Relaxed crystal structures

PtZnSb (F-43m), relaxed in r2SCAN:
{"group": "F-43m", "cell": {"a": 6.193}, "sites": [["Pt", "4a", 0, 0, 0], ["Zn", "4c", 0.25, 0.25, 0.25], ["Sb", "4d", 0.75, 0.75, 0.75]]}

NiZnBi (F-43m), relaxed in r2SCAN:
{"group": "F-43m", "cell": {"a": 6.064}, "sites": [["Ni", "4a", 0, 0, 0], ["Zn", "4c", 0.25, 0.25, 0.25], ["Bi", "4d", 0.75, 0.75, 0.75]]}

PtZnBi (F-43m), relaxed in r2SCAN:
{"group": "F-43m", "cell": {"a": 6.355}, "sites": [["Pt", "4a", 0, 0, 0], ["Zn", "4c", 0.25, 0.25, 0.25], ["Bi", "4d", 0.75, 0.75, 0.75]]}

MgPtBi (F-43m), relaxed in r2SCANh:
{"group": "F-43m", "cell": {"a": 6.447}, "sites": [["Mg", "4a", 0, 0, 0], ["Pt", "4c", 0.25, 0.25, 0.25], ["Bi", "4b", 0.5, 0.5, 0.5]]}
